Relaxed crystal structures

CaMnF6 (R-3), relaxed in r2SCAN+U:
{"group": "R-3", "cell": {"a": 5.196, "c": 14.225}, "sites": [["Ca", "3a", 0, 0, 0], ["Mn", "3b", 0, 0, 0.5], ["F", "18f", 0.01, 0.2883, 0.5738]]}

MnGa2F6 (C2/c), relaxed in r2SCAN+U:
{"group": "C2/c", "cell": {"a": 10.929, "b": 7.982, "c": 6.862, "beta": 116.13}, "sites": [["Mn", "4e", 0, 0.2355, 0.25], ["Ga", "8f", 0.2125, 0.1708, 0.8358], ["F", "8f", 0.0713, 0.2527, 0.5903], ["F", "8f", 0.1428, 0.0415, 0.3032], ["F", "8f", 0.1608, 0.3851, 0.2614]]}

MnGa2F6 (Imma), relaxed in r2SCAN+U:
{"group": "Imma", "cell": {"a": 7.334, "b": 7.434, "c": 10.582}, "sites": [["Mn", "4a", 0, 0, 0], ["Ga", "4c", 0.25, 0.25, 0.25], ["Ga", "4e", 0, 0.25, 0.705], ["F", "4e", 0, 0.25, 0.896], ["F", "4e", 0, 0.25, 0.3034], ["F", "16j", 0.1994, 0.0685, 0.1317]]}

Rb4Mn3F10 (I4/mmm), relaxed in r2SCAN+U:
{"group": "I4/mmm", "cell": {"a": 4.243, "c": 30.788}, "sites": [["Rb", "4e", 0, 0, 0.2969], ["Rb", "4e", 0, 0, 0.4315], ["Mn", "2a", 0, 0, 0], ["Mn", "4e", 0, 0, 0.1383], ["F", "4c", 0, 0.5, 0], ["F", "4e", 0, 0, 0.069], ["F", "4e", 0, 0, 0.2065], ["F", "8g", 0, 0.5, 0.1374]]}

Li2Mn5F12 (C2/m), relaxed in r2SCAN+U:
{"group": "C2/m", "cell": {"a": 11.76, "b": 5.562, "c": 6.88, "beta": 106.66}, "sites": [["Li", "4g", 0, 0.2245, 0], ["Mn", "2c", 0, 0, 0.5], ["Mn", "4i", 0.3131, 0, 0.1564], ["Mn", "4i", 0.3177, 0, 0.6553], ["F", "4i", 0.0073, 0, 0.7945], ["F", "4i", 0.4961, 0, 0.203], ["F", "8j", 0.1542, 0.2525, 0.569], ["F", "8j", 0.1734, 0.2615, 0.0975]]}

Li2Mn5F12 (P21/c), relaxed in r2SCAN+U:
{"group": "P2_1/c", "cell": {"a": 16.324, "b": 5.032, "c": 5.788, "beta": 94.29}, "sites": [["Li", "4e", 0.9525, 0.9234, 0.2464], ["Mn", "2b", 0.5, 0, 0], ["Mn", "4e", 0.1641, -0.0115, 0.2819], ["Mn", "4e", 0.3327, 0.0028, 0.64], ["F", "4e", 0.9447, 0.2806, 0.2222], ["F", "4e", 0.1081, 0.2579, 0.5188], ["F", "4e", 0.2778, 0.296, 0.8419], ["F", "4e", 0.4475, 0.2981, 0.1996], ["F", "4e", 0.6149, 0.299, 0.5588], ["F", "4e", 0.7801, 0.2942, 0.9176]]}

ZnMn2F6 (P42/mnm), relaxed in r2SCAN+U:
{"group": "P4_2/mnm", "cell": {"a": 4.827, "c": 9.748}, "sites": [["Zn", "2a", 0, 0, 0], ["Mn", "4e", 0, 0, 0.3336], ["F", "4f", 0.2969, 0.2969, 0], ["F", "8j", 0.3076, 0.3076, 0.3392]]}
